Relaxed structures: Pca21 HfO2(100) on P42/mnm MnF2(100)

2 cells of HfO2(100) on 3 of MnF2(100), with [010] along [010]; the film is strained by −2.0% and −3.6% in the plane and +2.4% along its normal. The learned potential PET-MAD placed the film on the substrate, for up to three pairs of terminations. DFT then relaxed up to 6 Å on each side of the interface, with the rest of the substrate held and the rest of the film rigid, and the same atoms of each slab alone.

The strained slab of Pca21 HfO2(100) alone (28 Hf and 56 O atoms), relaxed in r2SCAN+rVV10:
84
Lattice="0 4.8354 0 -9.869 0 0 0 0 32" pbc="T T F"
O -9.2 2.862 6.848
O -4.266 2.862 6.848
O -6.967 0.387 7.048
O -2.033 0.387 7.047
Hf -5.556 4.009 7.789
Hf -0.621 4.009 7.789
Hf -8.088 1.691 8.032
Hf -3.153 1.691 8.032
O -9.665 0.665 8.706
O -4.731 0.665 8.706
O -6.764 2.972 8.993
O -1.829 2.972 8.993
O -9.237 2.991 9.492
O -4.303 2.99 9.492
O -7.286 0.709 9.885
O -2.351 0.709 9.885
Hf -5.557 1.7 10.451
Hf -0.622 1.7 10.451
Hf -8.042 3.961 10.817
Hf -3.107 3.961 10.817
O -9.825 0.062 11.356
O -4.891 0.062 11.356
O -6.778 2.628 11.838
O -1.843 2.628 11.838
O -9.249 2.611 12.105
O -4.315 2.611 12.105
O -7.397 0.047 12.637
O -2.463 0.047 12.637
Hf -5.556 3.945 13.136
Hf -0.621 3.945 13.136
Hf -8.022 1.729 13.516
Hf -3.088 1.729 13.516
O -4.944 0.808 14.008
O -0.009 0.808 14.008
O -6.781 3.074 14.587
O -1.846 3.074 14.587
O -9.247 3.074 14.739
O -4.313 3.074 14.739
O -7.411 0.81 15.318
O -2.477 0.81 15.318
Hf -5.555 1.73 15.811
Hf -0.62 1.73 15.811
Hf -8.022 3.947 16.189
Hf -3.088 3.947 16.189
O -9.863 0.048 16.689
O -4.929 0.048 16.689
O -6.772 2.615 17.264
O -1.838 2.615 17.264
O -9.239 2.614 17.412
O -4.304 2.614 17.412
O -7.397 0.047 17.986
O -2.463 0.047 17.986
Hf -5.556 3.945 18.485
Hf -0.621 3.945 18.485
Hf -8.022 1.729 18.865
Hf -3.088 1.729 18.865
O -4.944 0.808 19.357
O -0.009 0.808 19.357
O -6.787 3.066 19.897
O -1.852 3.066 19.897
O -9.25 3.057 20.166
O -4.315 3.057 20.166
O -7.359 0.78 20.645
O -2.424 0.78 20.645
Hf -5.581 1.723 21.185
Hf -0.647 1.723 21.185
Hf -8.031 3.978 21.553
Hf -3.096 3.978 21.553
O -9.746 0.15 22.129
O -4.811 0.15 22.129
O -6.766 2.699 22.513
O -1.831 2.699 22.513
O -9.236 2.713 23.007
O -4.301 2.713 23.007
O -7.209 0.177 23.304
O -2.275 0.177 23.304
Hf -5.624 3.994 23.971
Hf -0.69 3.994 23.971
Hf -8.037 1.673 24.22
Hf -3.102 1.673 24.22
O -9.436 0.458 24.974
O -4.501 0.458 24.974
O -6.74 2.821 25.16
O -1.806 2.821 25.16
